Relaxed point defects in Mg2PN3 (Cmc21)

Each is one defect in a periodic cell, named by the atoms that it adds and removes. Nearby atoms may have rearranged, and its site needn't be the most stable one. Unless it was free, the lattice is the bulk crystal's, which may come from another functional.

Cr in place of one P atom (CrMg64N96P31, charge +1), relaxed in r2SCAN:
192
Lattice="-9.7231 0 9.416 9.7231 0 9.416 0 11.3063 9.416" pbc="T T T"
Cr 0 1.912 2.25
N -1.403 1.055 2.641
N 1.403 1.055 2.641
N 0 3.507 2.998
P 0 3.784 4.673
Mg -1.6 0.926 4.82
Mg 1.6 0.925 4.819
N -3.5 1.71 4.945
N 3.5 1.711 4.945
N 0 2.223 5.303
P 0 1.917 6.972
P 0 7.573 6.976
Mg -3.285 1.889 7.085
Mg 3.284 1.89 7.085
Mg -1.597 4.725 7.108
Mg 1.596 4.725 7.108
N -1.367 1.108 7.285
N 1.367 1.108 7.286
N -3.501 3.938 7.309
N 3.501 3.938 7.31
N -1.366 6.779 7.314
N 1.365 6.779 7.314
N -4.873 0.618 7.657
N 4.872 0.618 7.657
N -0.001 3.444 7.655
N -0.001 9.112 7.665
P -4.866 0.905 9.323
P 4.865 0.905 9.324
P -0.001 3.738 9.32
P 0 9.4 9.33
Mg -8.114 0.917 9.368
Mg -1.591 0.934 9.423
Mg 1.59 0.933 9.423
Mg 8.113 0.918 9.369
Mg -6.451 3.756 9.41
Mg -3.28 3.764 9.431
Mg 3.279 3.765 9.432
Mg 6.45 3.756 9.41
Mg -1.59 6.597 9.432
Mg 1.59 6.597 9.432
N -1.366 4.538 9.65
N -6.234 1.702 9.678
N -3.503 1.707 9.653
N 3.502 1.707 9.653
N 6.233 1.702 9.679
N 1.365 4.538 9.65
N -3.503 7.359 9.66
N 3.502 7.359 9.659
N 0 2.202 9.999
N -4.874 5.029 10.007
N 4.874 5.028 10.007
N 0 7.867 10.01
P 0 1.907 11.664
P -4.868 4.736 11.672
P 4.868 4.736 11.672
P 0 7.557 11.672
Mg -6.402 1.894 11.793
Mg -3.267 1.882 11.773
Mg 3.266 1.882 11.773
Mg 6.401 1.894 11.794
Mg -1.591 4.709 11.775
Mg 1.591 4.709 11.775
Mg -3.284 7.527 11.778
Mg 3.283 7.527 11.778
Mg -1.613 10.296 11.798
Mg 1.612 10.295 11.797
N -1.364 1.108 11.998
N 1.364 1.108 11.999
N -6.235 3.94 12.021
N -3.505 3.935 12.002
N 3.504 3.935 12.002
N 6.234 3.94 12.021
N -1.368 6.765 12.003
N 1.367 6.766 12.002
N -3.515 9.574 12.022
N 3.515 9.574 12.022
N -0.001 3.441 12.347
N -4.852 0.608 12.362
N 4.851 0.608 12.362
N -4.869 6.266 12.362
N 4.868 6.266 12.362
N 0 9.089 12.368
P -4.857 0.907 14.025
P 4.856 0.907 14.025
P 0 3.739 14.009
P -4.864 6.564 14.028
P 4.864 6.564 14.028
P 0 9.385 14.033
Mg -1.588 0.936 14.116
Mg 1.588 0.936 14.116
Mg -6.453 3.768 14.149
Mg -3.279 3.765 14.118
Mg 3.279 3.765 14.119
Mg 6.453 3.768 14.148
Mg -8.133 6.604 14.144
Mg -1.59 6.591 14.12
Mg 1.589 6.591 14.12
Mg 8.132 6.604 14.144
Mg -6.452 9.415 14.125
Mg -3.284 9.409 14.143
Mg 3.284 9.409 14.143
Mg 6.451 9.415 14.124
N -1.367 4.537 14.342
N 1.366 4.537 14.343
N -3.497 1.711 14.357
N 3.496 1.712 14.357
N -8.352 4.556 14.408
N 8.352 4.556 14.407
N -6.225 7.366 14.368
N -3.497 7.357 14.364
N 3.496 7.357 14.363
N 6.224 7.366 14.369
N -1.367 10.182 14.368
N 1.366 10.182 14.369
N 0 2.204 14.698
N -4.865 5.031 14.716
N 4.864 5.031 14.716
N 0 7.853 14.714
N -4.866 10.685 14.718
N 4.866 10.686 14.718
P 0 1.916 16.358
P -4.86 4.737 16.382
P 4.86 4.737 16.381
P 0 7.556 16.378
P -4.869 10.39 16.384
P 4.868 10.39 16.384
Mg -3.275 1.889 16.462
Mg 3.274 1.889 16.462
Mg -1.598 4.718 16.451
Mg 1.597 4.718 16.452
Mg -6.446 7.54 16.488
Mg -3.276 7.536 16.483
Mg 3.275 7.536 16.482
Mg 6.446 7.54 16.489
Mg -1.591 10.349 16.505
Mg 1.59 10.349 16.506
N -1.364 1.117 16.701
N 1.364 1.117 16.701
N -3.496 3.935 16.715
N 3.496 3.936 16.715
N -1.366 6.761 16.713
N 1.365 6.761 16.713
N -6.233 9.594 16.722
N -3.504 9.591 16.719
N 3.504 9.591 16.719
N 6.233 9.594 16.722
N 0 3.465 17.028
N -4.859 6.268 17.07
N 4.858 6.268 17.07
N -0.001 9.087 17.067
P 0 3.764 18.684
P -4.857 6.562 18.735
P 4.856 6.563 18.735
P -0.001 9.385 18.732
Mg -1.589 6.593 18.828
Mg 1.588 6.593 18.827
Mg -6.449 9.411 18.837
Mg -3.276 9.411 18.84
Mg 3.276 9.412 18.841
Mg 6.449 9.411 18.837
N -1.363 4.528 19.064
N 1.362 4.529 19.064
N -3.492 7.36 19.072
N 3.492 7.36 19.072
N -8.358 10.198 19.098
N -1.365 10.185 19.061
N 1.365 10.185 19.062
N 8.358 10.198 19.099
N 0 2.19 19.331
N 0 7.853 19.423
N -4.864 10.679 19.424
N 4.864 10.679 19.425
P 0 7.56 21.089
P -4.853 10.381 21.09
P 4.853 10.381 21.09
Mg -1.606 4.732 21.18
Mg 1.605 4.732 21.18
Mg -3.272 7.538 21.191
Mg 3.271 7.538 21.191
Mg -1.584 10.361 21.186
Mg 1.584 10.361 21.186
N -1.364 6.763 21.432
N 1.364 6.763 21.433
N -3.487 9.588 21.421
N 3.487 9.588 21.421
N -0.001 9.091 21.775
P 0 9.393 23.439
N -1.365 10.191 23.772
N 1.364 10.191 23.772
N 0 7.865 24.14
Mg -1.588 10.362 25.877
Mg 1.587 10.362 25.877

Cr in place of one P atom (CrMg64N96P31, atomic moments summing to 0.9 μB), loosely relaxed in r2SCAN:
192
Lattice="-9.7231 0 9.416 9.7231 0 9.416 0 11.3063 9.416" pbc="T T T"
Cr 0 1.851 2.285
N -1.473 1.032 2.62
N 1.473 1.031 2.618
N 0 3.551 2.985
P 0 3.783 4.631
Mg -1.604 0.927 4.761
Mg 1.604 0.927 4.759
N -3.507 1.715 4.947
N 3.506 1.714 4.946
N 0 2.216 5.286
P 0 1.915 6.951
P 0 7.569 6.968
Mg -3.279 1.892 7.07
Mg 3.279 1.892 7.07
Mg -1.59 4.721 7.088
Mg 1.591 4.722 7.089
N -1.366 1.11 7.284
N 1.365 1.111 7.285
N -3.498 3.941 7.309
N 3.498 3.94 7.309
N -1.364 6.776 7.314
N 1.364 6.777 7.314
N -4.863 0.616 7.647
N 4.863 0.616 7.647
N 0 3.44 7.654
N 0 9.106 7.653
P -4.862 0.909 9.313
P 4.862 0.909 9.313
P 0 3.737 9.316
P 0 9.396 9.319
Mg -8.134 0.936 9.39
Mg -1.589 0.935 9.414
Mg 1.588 0.936 9.413
Mg 8.133 0.936 9.39
Mg -6.455 3.763 9.407
Mg -3.277 3.764 9.423
Mg 3.276 3.763 9.424
Mg 6.454 3.763 9.406
Mg -1.589 6.592 9.426
Mg 1.588 6.593 9.425
N -6.226 1.709 9.65
N 6.226 1.71 9.65
N -3.498 1.708 9.65
N 3.497 1.707 9.651
N -1.365 4.536 9.654
N 1.364 4.537 9.654
N -3.499 7.36 9.653
N 3.499 7.359 9.653
N 0 2.202 9.997
N -4.867 5.031 10.001
N 4.866 5.031 10.001
N -0.001 7.862 10.005
P 0 1.906 11.663
P -4.868 4.736 11.667
P 4.868 4.736 11.667
P 0 7.558 11.669
Mg -6.401 1.891 11.768
Mg -3.265 1.882 11.772
Mg 3.266 1.882 11.772
Mg 6.401 1.891 11.769
Mg -1.591 4.709 11.774
Mg 1.592 4.709 11.774
Mg -3.283 7.525 11.773
Mg 3.283 7.525 11.772
Mg -1.614 10.304 11.783
Mg 1.614 10.304 11.782
N -1.364 1.109 12
N 1.364 1.109 12.001
N -6.233 3.941 12.004
N -3.504 3.936 12.002
N 3.504 3.935 12.002
N 6.233 3.941 12.005
N -1.366 6.764 12.004
N 1.366 6.765 12.004
N -3.518 9.569 12.011
N 3.518 9.569 12.011
N 0 3.442 12.344
N -4.847 0.609 12.358
N 4.847 0.609 12.358
N -4.868 6.268 12.357
N 4.868 6.268 12.356
N 0 9.089 12.362
P -4.855 0.911 14.022
P 4.855 0.911 14.022
P 0 3.74 14.01
P -4.866 6.562 14.023
P 4.865 6.562 14.023
P 0 9.385 14.028
Mg -1.586 0.935 14.124
Mg 1.585 0.935 14.123
Mg -6.466 3.771 14.13
Mg -3.279 3.763 14.124
Mg 3.277 3.763 14.125
Mg 6.465 3.771 14.129
Mg -8.135 6.593 14.126
Mg -1.591 6.589 14.126
Mg 1.59 6.589 14.125
Mg 8.134 6.592 14.127
Mg -6.455 9.415 14.121
Mg -3.283 9.409 14.131
Mg 3.282 9.409 14.132
Mg 6.454 9.416 14.12
N -1.367 4.537 14.344
N 1.367 4.538 14.344
N -3.493 1.71 14.356
N 3.492 1.709 14.357
N -8.353 4.558 14.415
N 8.352 4.557 14.415
N -6.226 7.366 14.361
N -3.499 7.357 14.36
N 3.499 7.356 14.36
N 6.225 7.366 14.361
N -1.368 10.177 14.367
N 1.368 10.177 14.368
N 0 2.205 14.689
N -4.869 5.029 14.71
N 4.868 5.03 14.71
N 0 7.853 14.706
N -4.866 10.684 14.71
N 4.865 10.684 14.71
P 0 1.918 16.355
P -4.864 4.736 16.376
P 4.864 4.736 16.376
P 0 7.562 16.372
P -4.864 10.389 16.375
P 4.864 10.389 16.376
Mg -3.273 1.887 16.472
Mg 3.273 1.887 16.472
Mg -1.592 4.716 16.469
Mg 1.592 4.717 16.469
Mg -6.451 7.54 16.481
Mg -3.275 7.537 16.479
Mg 3.275 7.536 16.479
Mg 6.451 7.54 16.481
Mg -1.59 10.356 16.489
Mg 1.59 10.357 16.49
N -1.366 1.115 16.69
N 1.365 1.115 16.691
N -3.499 3.938 16.704
N 3.498 3.938 16.704
N -1.366 6.768 16.706
N 1.366 6.768 16.707
N -6.229 9.593 16.715
N -3.501 9.59 16.713
N 3.501 9.59 16.713
N 6.229 9.594 16.715
N 0 3.464 17.012
N -4.862 6.27 17.062
N 4.862 6.27 17.062
N 0 9.094 17.06
P 0 3.737 18.687
P -4.86 6.563 18.728
P 4.86 6.563 18.728
P 0 9.389 18.725
Mg -1.587 6.589 18.825
Mg 1.587 6.59 18.825
Mg -6.448 9.413 18.832
Mg -3.274 9.415 18.834
Mg 3.273 9.414 18.835
Mg 6.447 9.413 18.831
N -1.364 4.538 19.034
N 1.364 4.538 19.034
N -3.497 7.363 19.064
N 3.496 7.362 19.064
N -8.357 10.191 19.078
N -1.364 10.189 19.061
N 1.364 10.19 19.061
N 8.356 10.191 19.078
N -0.001 2.196 19.307
N 0 7.858 19.413
N -4.863 10.682 19.418
N 4.862 10.682 19.418
P 0 7.565 21.081
P -4.852 10.382 21.084
P 4.852 10.382 21.084
Mg -1.58 4.718 21.159
Mg 1.58 4.719 21.16
Mg -3.269 7.537 21.184
Mg 3.27 7.537 21.184
Mg -1.584 10.363 21.184
Mg 1.584 10.363 21.184
N -1.365 6.77 21.418
N 1.365 6.77 21.418
N -3.486 9.589 21.416
N 3.486 9.589 21.416
N 0 9.097 21.77
P 0 9.391 23.436
N -1.364 10.188 23.772
N 1.364 10.189 23.772
N -0.001 7.861 24.132
Mg -1.587 10.368 25.886
Mg 1.587 10.368 25.887

Ag in place of one Mg atom (AgMg23N36P12, charge -1), loosely relaxed in r2SCAN:
72
Lattice="9.7231 0 0 4.8615 8.4797 0 4.8615 2.8266 9.416" pbc="T T T"
Mg 6.443 3.753 0.018
Mg 8.149 6.615 0.009
N 6.355 1.678 0.223
N 8.354 4.563 0.218
N 11.072 4.555 0.231
N 13.221 7.333 0.232
N 3.705 1.833 0.284
N 6.23 7.176 0.285
N 9.671 2.253 0.643
N 4.802 4.97 0.592
N 9.754 7.869 0.592
Mg 3.25 1.879 2.325
P 9.721 1.924 2.285
P 4.829 4.726 2.264
Mg 6.433 7.588 2.318
P 9.723 7.573 2.258
Mg 6.468 1.885 2.357
Mg 8.11 4.73 2.353
Mg 11.297 4.713 2.357
Mg 12.983 7.549 2.352
N 8.365 1.105 2.619
N 3.468 3.935 2.625
N 6.202 3.937 2.602
N 8.352 6.785 2.587
N 11.078 6.762 2.605
N 11.067 1.148 2.705
N 4.837 6.282 2.928
N 9.719 9.104 2.944
N 9.698 3.472 2.959
P 9.72 3.76 4.618
P 14.555 6.582 4.592
P 9.729 9.386 4.613
Mg 12.973 3.738 4.711
Mg 8.115 6.599 4.71
Mg 11.314 6.587 4.718
Mg 12.997 9.43 4.718
Mg 6.436 3.776 4.775
Mg 16.166 9.419 4.756
N 6.23 1.694 4.945
N 8.367 4.566 4.945
N 13.205 7.396 4.95
N 3.506 1.694 4.974
N 11.089 4.542 4.969
N 6.203 7.359 4.957
N 4.775 5.059 5.248
N 9.711 2.226 5.31
N 9.723 7.843 5.29
P 14.577 4.737 6.9
N 6.237 3.939 7.016
P 9.71 7.547 6.954
P 14.584 10.401 6.965
Mg 8.145 4.701 7.073
Mg 11.344 4.703 7.088
Mg 12.99 7.545 7.09
Mg 16.153 7.521 7.067
Mg 17.865 10.348 7.075
Mg 11.304 10.367 7.084
N 13.245 3.91 7.284
N 8.341 6.757 7.282
N 11.073 6.751 7.306
N 13.224 9.599 7.305
N 15.944 9.582 7.284
N 9.703 9.072 7.649
N 9.752 3.446 7.663
N 14.577 6.246 7.654
Ag 6.587 3.699 9.314
P 9.822 3.756 9.326
P 14.573 6.562 9.328
P 9.706 9.322 9.325
Mg 13.11 3.736 9.405
Mg 8.097 6.583 9.398
Mg 16.173 9.418 9.409

Ag in place of one Mg atom (AgMg23N36P12, charge +1), loosely relaxed in r2SCAN:
72
Lattice="9.7231 0 0 4.8615 8.4797 0 4.8615 2.8266 9.416" pbc="T T T"
Mg 6.445 3.76 0.01
Mg 11.313 6.573 0.004
Ag 1.563 1.009 0.105
N 6.302 1.685 0.215
N 8.351 4.604 0.198
N 6.227 7.24 0.242
N 13.217 7.345 0.244
N 3.66 1.81 0.252
N 11.078 4.523 0.259
N 9.525 2.278 0.607
N 4.83 5.004 0.582
N 9.741 7.86 0.584
P 9.655 1.942 2.243
P 4.86 4.721 2.247
Mg 6.483 1.861 2.327
Mg 8.146 4.742 2.32
Mg 6.458 7.505 2.337
P 9.741 7.563 2.255
N 11.093 1.132 2.383
Mg 3.334 1.905 2.35
Mg 11.33 4.705 2.374
Mg 13.003 7.516 2.363
N 6.241 3.92 2.536
N 3.508 3.935 2.625
N 8.373 6.776 2.592
N 11.095 6.753 2.59
N 8.383 1.08 2.668
N 9.728 3.441 2.949
N 4.875 6.248 2.944
N 9.761 9.099 2.937
Mg 6.488 3.742 4.622
P 9.734 3.734 4.617
P 14.609 6.56 4.602
P 9.735 9.389 4.601
Mg 13.022 3.767 4.733
Mg 8.147 6.586 4.713
Mg 11.315 6.582 4.709
Mg 16.187 9.417 4.717
Mg 12.988 9.399 4.782
N 3.49 1.701 4.902
N 11.095 4.535 4.945
N 6.235 7.394 4.899
N 6.211 1.734 4.98
N 8.367 4.525 4.953
N 13.236 7.32 4.968
N 9.753 2.193 5.283
N 4.958 5.014 5.32
N 9.739 7.858 5.285
P 9.713 7.557 6.947
P 14.597 10.38 6.95
P 14.587 4.758 6.977
Mg 16.169 7.538 7.024
Mg 17.852 10.339 7.026
Mg 8.173 4.711 7.077
Mg 11.324 4.714 7.058
Mg 12.975 7.536 7.085
Mg 11.304 10.36 7.107
N 13.248 3.917 7.261
N 8.34 6.761 7.261
N 11.067 6.753 7.302
N 13.222 9.591 7.261
N 15.95 9.572 7.295
N 6.256 3.954 7.375
N 9.742 3.43 7.644
N 9.689 9.086 7.639
N 14.579 6.281 7.65
P 9.798 3.723 9.301
P 14.56 6.62 9.304
P 9.691 9.348 9.304
Mg 13.022 3.705 9.35
Mg 8.114 6.604 9.375
Mg 13.012 9.459 9.389

Ag in place of one Mg atom (AgMg23N36P12, charge +3), loosely relaxed in r2SCAN:
72
Lattice="9.7231 0 0 4.8615 8.4797 0 4.8615 2.8266 9.416" pbc="T T T"
Ag 1.466 1.028 0.129
Mg 3.259 3.856 0.062
Mg 11.388 6.528 0.081
N 6.353 1.757 0.226
N 11.098 4.508 0.233
N 8.391 4.636 0.248
N 6.245 7.248 0.195
N 13.245 7.372 0.276
N 3.7 1.045 0.551
N 9.548 2.287 0.6
N 4.878 5.019 0.571
N 9.429 8.082 0.65
P 4.884 4.713 2.225
P 9.629 1.953 2.257
Mg 6.426 7.482 2.292
P 9.681 7.6 2.335
N 11.042 1.105 2.381
Mg 6.47 1.891 2.356
Mg 11.325 4.686 2.374
Mg 8.152 4.76 2.354
N 11.055 6.777 2.374
Mg 13.016 7.555 2.386
Mg 3.306 1.812 2.542
N 3.52 3.862 2.488
N 6.254 3.927 2.546
N 8.338 6.811 2.65
N 8.344 1.123 2.674
N 9.734 3.446 2.936
N 4.856 6.228 2.945
N 9.823 9.088 3.017
Mg 6.469 3.746 4.62
P 9.751 3.75 4.587
P 14.596 6.56 4.602
Mg 13.028 3.766 4.694
Mg 8.111 6.589 4.724
Mg 11.294 6.633 4.661
P 9.731 9.388 4.663
Mg 16.156 9.372 4.702
N 11.112 4.591 4.845
Mg 12.975 9.454 4.797
N 3.452 1.691 4.871
N 8.369 4.52 4.923
N 13.212 7.352 4.898
N 6.182 1.75 5.049
N 6.214 7.378 4.963
N 9.81 2.218 5.283
N 4.928 5.015 5.311
N 9.696 7.841 5.326
Mg 11.387 4.79 6.931
P 14.624 10.393 6.936
Mg 8.144 4.684 6.966
P 14.567 4.774 6.969
P 9.727 7.535 6.989
Mg 12.998 7.577 7.003
Mg 17.83 10.348 7.01
Mg 16.194 7.522 7.099
Mg 11.271 10.381 7.145
N 13.237 3.914 7.244
N 13.227 9.654 7.239
N 11.118 6.788 7.311
N 6.237 3.988 7.403
N 8.393 6.673 7.379
N 15.938 9.594 7.396
N 9.822 3.505 7.593
N 14.538 6.299 7.645
N 9.643 9.075 7.642
P 9.985 3.756 9.185
Mg 13.06 3.713 9.317
P 14.567 6.637 9.292
P 9.696 9.362 9.294
Mg 12.977 9.435 9.314
Mg 11.377 6.658 9.407

Ag in place of one Mg atom (AgMg23N36P12, charge -3), loosely relaxed in r2SCAN:
72
Lattice="9.7231 0 0 4.8615 8.4797 0 4.8615 2.8266 9.416" pbc="T T T"
Mg 6.295 3.591 0.018
Mg 8.133 6.711 0.036
N 8.285 4.584 0.166
N 11.013 4.584 0.201
N 6.178 7.227 0.188
N 13.209 7.301 0.231
N 4.761 4.974 0.601
N 9.818 7.915 0.619
N 4.589 2.225 0.667
N 9.592 2.294 0.697
Mg 3.219 1.843 2.189
Mg 6.367 1.9 2.166
Mg 6.417 7.674 2.208
P 9.64 1.949 2.322
P 4.797 4.74 2.265
Mg 8.072 4.736 2.302
Mg 11.284 4.699 2.326
P 9.729 7.579 2.269
Mg 12.945 7.595 2.336
N 8.329 6.797 2.537
N 6.185 3.963 2.62
N 11.062 6.737 2.638
N 8.274 1.156 2.68
N 3.439 3.964 2.672
N 10.96 1.16 2.78
N 4.83 6.333 2.91
N 9.667 3.508 2.982
N 9.724 9.077 2.984
P 9.698 3.787 4.642
P 14.538 6.614 4.582
P 9.705 9.358 4.636
Mg 12.966 3.699 4.733
Mg 8.072 6.611 4.688
Mg 12.932 9.449 4.749
Mg 6.43 3.75 4.755
Mg 11.312 6.561 4.751
Mg 16.105 9.42 4.784
N 3.459 1.631 4.974
N 6.173 1.675 5.031
N 11.083 4.523 5.014
N 8.353 4.601 4.954
N 6.181 7.369 4.999
N 13.188 7.418 4.977
N 4.758 5.086 5.195
N 9.65 2.257 5.343
N 9.703 7.802 5.296
P 14.592 4.711 6.82
N 6.229 3.918 6.913
P 9.679 7.504 6.958
Mg 17.841 10.283 7.041
P 14.546 10.435 6.997
N 13.307 3.811 7.135
Mg 11.413 4.641 7.146
Mg 8.099 4.681 7.082
Mg 16.12 7.495 7.125
Mg 12.943 7.548 7.171
Mg 11.271 10.385 7.183
N 8.31 6.734 7.292
N 11.039 6.703 7.304
N 13.204 9.611 7.333
N 15.909 9.595 7.281
N 9.667 9.026 7.643
N 9.723 3.478 7.708
N 14.522 6.197 7.65
Mg 13.409 3.628 9.244
Ag 6.809 3.887 9.327
P 14.514 6.56 9.329
P 9.68 9.285 9.315
P 10.088 3.799 9.35
N 11.612 4.279 9.36
Mg 8.05 6.38 9.412
Mg 16.172 9.43 9.393

Ag in place of one Mg atom (AgMg23N36P12, charge -2, atomic moments summing to 0.5 μB), loosely relaxed in r2SCAN:
72
Lattice="9.7231 0 0 4.8615 8.4797 0 4.8615 2.8266 9.416" pbc="T T T"
Mg 6.413 3.736 0.035
Mg 8.147 6.658 0.004
N 6.479 1.631 0.175
N 8.337 4.587 0.19
N 11.052 4.563 0.225
N 13.221 7.332 0.225
N 6.223 7.121 0.331
N 3.92 1.908 0.45
N 4.729 4.948 0.585
N 9.803 7.86 0.606
N 9.627 2.281 0.667
Mg 6.476 1.88 2.32
P 9.711 1.939 2.291
P 4.79 4.723 2.258
Mg 8.1 4.741 2.33
Mg 11.293 4.712 2.347
Mg 6.434 7.6 2.317
P 9.742 7.563 2.268
Mg 12.971 7.568 2.342
Mg 3.267 1.878 2.366
N 6.182 3.941 2.578
N 11.088 6.748 2.631
N 8.361 6.79 2.594
N 8.369 1.112 2.65
N 11.062 1.168 2.713
N 3.445 3.941 2.672
N 4.815 6.295 2.911
N 9.693 3.486 2.969
N 9.748 9.087 2.957
P 9.71 3.776 4.627
P 14.529 6.597 4.574
P 9.745 9.375 4.614
Mg 12.946 3.73 4.735
Mg 8.116 6.598 4.726
Mg 11.326 6.583 4.731
Mg 12.995 9.446 4.733
Mg 6.411 3.779 4.753
Mg 16.153 9.417 4.765
N 6.235 1.688 4.948
N 8.354 4.57 4.941
N 6.192 7.352 4.945
N 3.509 1.673 4.963
N 11.075 4.55 4.995
N 13.198 7.427 4.954
N 4.712 5.088 5.215
N 9.708 2.242 5.32
N 9.737 7.837 5.294
P 14.559 4.728 6.849
N 6.196 3.921 6.861
P 9.711 7.545 6.956
P 14.585 10.413 6.975
Mg 8.09 4.676 7.091
Mg 11.342 4.7 7.115
Mg 16.136 7.501 7.066
Mg 12.98 7.552 7.114
Mg 17.872 10.333 7.065
Mg 11.306 10.398 7.102
N 13.235 3.893 7.234
N 11.068 6.746 7.316
N 8.335 6.76 7.256
N 13.228 9.603 7.299
N 15.946 9.578 7.267
N 14.554 6.229 7.648
N 9.759 3.449 7.69
N 9.708 9.067 7.654
Ag 6.663 3.724 9.288
Mg 13.195 3.715 9.346
P 14.553 6.562 9.327
P 9.701 9.303 9.337
P 9.904 3.762 9.363
Mg 8.047 6.505 9.364
Mg 16.185 9.409 9.388

Ag in place of one Mg atom (AgMg23N36P12, atomic moments summing to 0.8 μB), relaxed in r2SCAN:
72
Lattice="9.7231 0 0 4.8615 8.4797 0 4.8615 2.8266 9.416" pbc="T T T"
Ag 1.647 0.919 0.006
Mg 6.439 3.754 0.014
Mg 11.301 6.587 0.001
N 6.319 1.683 0.228
N 11.066 4.546 0.249
N 8.344 4.584 0.209
N 13.21 7.337 0.241
N 3.671 1.829 0.254
N 6.217 7.212 0.265
N 9.602 2.266 0.631
N 4.817 4.986 0.591
N 9.734 7.868 0.591
Mg 3.283 1.896 2.333
P 9.688 1.933 2.267
P 4.841 4.723 2.26
Mg 8.12 4.732 2.34
Mg 6.437 7.544 2.34
P 9.722 7.57 2.259
Mg 6.47 1.873 2.353
Mg 11.303 4.711 2.368
Mg 12.985 7.529 2.359
N 8.368 1.088 2.637
N 11.076 1.14 2.58
N 3.482 3.936 2.622
N 6.214 3.927 2.582
N 8.355 6.778 2.59
N 11.077 6.76 2.603
N 4.848 6.265 2.941
N 9.726 9.105 2.943
N 9.702 3.459 2.96
P 9.724 3.747 4.622
P 14.579 6.569 4.602
P 9.724 9.389 4.61
Mg 6.462 3.756 4.707
Mg 12.992 3.75 4.716
Mg 8.126 6.593 4.713
Mg 11.31 6.585 4.719
Mg 12.992 9.409 4.745
Mg 16.175 9.421 4.715
N 6.215 7.374 4.934
N 3.496 1.702 4.95
N 6.22 1.711 4.958
N 8.364 4.547 4.959
N 11.091 4.538 4.961
N 13.219 7.354 4.967
N 9.728 2.208 5.297
N 4.862 5.03 5.292
N 9.726 7.851 5.288
P 14.569 4.751 6.948
Mg 16.157 7.535 7.049
P 9.707 7.553 6.951
P 14.587 10.39 6.96
Mg 8.164 4.713 7.083
Mg 11.331 4.706 7.077
Mg 12.978 7.542 7.096
Mg 17.85 10.344 7.06
Mg 11.3 10.353 7.087
N 6.244 3.945 7.19
N 13.242 3.913 7.292
N 8.335 6.765 7.276
N 11.064 6.75 7.304
N 13.218 9.598 7.288
N 15.941 9.578 7.296
N 9.694 9.079 7.646
N 9.744 3.439 7.656
N 14.576 6.265 7.659
P 9.802 3.743 9.316
P 14.559 6.589 9.325
P 9.689 9.333 9.316
Mg 13.059 3.726 9.402
Mg 8.098 6.604 9.392
Mg 13.003 9.448 9.412

Ag in place of one Mg atom (AgMg23N36P12, charge +2, atomic moments summing to 0.8 μB), loosely relaxed in r2SCAN:
72
Lattice="9.7231 0 0 4.8615 8.4797 0 4.8615 2.8266 9.416" pbc="T T T"
Mg 6.464 3.768 0.002
Mg 11.325 6.562 0.008
Ag 1.534 1.031 0.118
N 6.263 1.704 0.228
N 8.36 4.597 0.206
N 3.638 1.756 0.268
N 11.088 4.509 0.258
N 6.236 7.238 0.257
N 13.231 7.37 0.26
N 9.516 2.27 0.604
N 4.859 5.029 0.584
N 9.751 7.849 0.582
Mg 6.473 1.864 2.344
P 9.641 1.944 2.25
P 4.876 4.727 2.252
Mg 8.156 4.741 2.329
P 9.747 7.555 2.257
N 11.078 1.128 2.374
Mg 3.328 1.886 2.387
Mg 11.328 4.699 2.378
Mg 6.466 7.501 2.37
Mg 13.005 7.52 2.385
N 6.249 3.923 2.527
N 3.519 3.929 2.586
N 11.102 6.746 2.577
N 8.377 6.774 2.586
N 8.368 1.086 2.665
N 9.727 3.438 2.949
N 4.877 6.245 2.949
N 9.767 9.089 2.937
Mg 6.486 3.747 4.616
P 9.734 3.735 4.616
P 14.61 6.561 4.607
P 9.733 9.39 4.597
Mg 13.021 3.774 4.723
Mg 8.151 6.584 4.71
Mg 11.313 6.585 4.703
Mg 16.181 9.414 4.729
Mg 12.987 9.403 4.782
N 3.485 1.706 4.881
N 11.097 4.537 4.93
N 6.239 7.391 4.901
N 6.207 1.739 4.973
N 8.363 4.522 4.95
N 13.234 7.323 4.958
N 9.754 2.195 5.281
N 4.956 5.013 5.321
N 9.735 7.864 5.288
P 9.719 7.558 6.948
P 14.601 10.375 6.945
Mg 11.314 4.724 7.037
P 14.574 4.762 6.976
Mg 16.178 7.537 7.026
Mg 17.85 10.347 7.006
Mg 8.168 4.708 7.06
Mg 12.981 7.54 7.072
Mg 11.309 10.36 7.085
N 13.234 3.924 7.263
N 8.353 6.756 7.279
N 11.075 6.762 7.305
N 13.224 9.594 7.263
N 15.956 9.574 7.301
N 6.241 3.957 7.395
N 9.741 3.428 7.644
N 14.577 6.283 7.647
N 9.691 9.095 7.64
P 9.801 3.695 9.294
Mg 12.99 3.721 9.348
P 14.567 6.62 9.297
P 9.68 9.361 9.294
Mg 8.122 6.595 9.385
Mg 13.033 9.45 9.384
